Relaxed surfaces of HK2NC (R3m)

Miller indices refer to the conventional cell with roughly a = 4.2 Å, c = 22.0 Å. A slab's termination, or an adsorbate's site, needn't be the most stable one. Unless it was free, the lattice is the bulk crystal's, which may come from another functional.

A (10-17) slab (12 C, 12 H, 24 K and 12 N atoms), relaxed in r2SCAN+rVV10 with the first 26 atoms held:
60
Lattice="8.229 0 0 -2.0572 11.2875 0 0 0 30.0198" pbc="T T F"
K 2.057 7.223 12.197
K 6.172 7.223 12.197
H 0 5.241 12.6
H 4.114 5.241 12.6
K 2.057 3.328 12.926
K 6.172 3.328 12.926
C 0 1.228 13.457
C 4.114 1.228 13.457
N 0 0.439 14.317
N 4.114 0.439 14.317
K 0 9.848 14.607
K 4.114 9.848 14.607
H 2.057 7.865 15.01
H 6.172 7.865 15.01
K 0 5.953 15.336
K 4.114 5.953 15.336
C 2.057 3.853 15.867
C 6.172 3.853 15.867
N 2.057 3.063 16.727
N 6.172 3.063 16.727
K 0 1.185 17.017
K 4.114 1.185 17.017
H 0 10.49 17.42
H 4.114 10.49 17.42
K 2.057 8.578 17.746
K 6.172 8.578 17.746
K 4.449 9.087 7.99
H -1.72 10.538 8.215
C 6.042 6.663 8.318
C 2.376 7.195 8.659
K -0.079 8.69 8.736
N 1.929 6.421 9.414
N 6.284 6.466 9.447
K 0 4.447 9.848
K 4.102 4.604 9.81
H 2.106 2.748 10.27
H 6.144 2.712 10.261
K 0.039 0.684 10.431
K 4.123 0.909 10.558
C 3.909 9.845 10.842
C 0.201 10.089 11.31
N -0.029 9.041 11.773
N 4.144 9.162 11.761
C 0.011 6.447 18.279
C 4.103 6.451 18.283
N -0.155 5.75 19.202
N 4.287 5.756 19.204
K 6.177 3.692 19.409
K 2.064 3.862 19.596
H -0.037 1.78 19.689
H 4.162 1.767 19.69
K 2.051 0.065 20.162
K 4.13 11.261 20.175
C 2.031 9.219 20.616
C 6.209 9.2 20.727
N 6.193 8.36 21.537
N 2.131 8.931 21.744
K 0.229 6.839 21.764
K 3.951 6.809 21.789
H 2.074 5.105 21.964
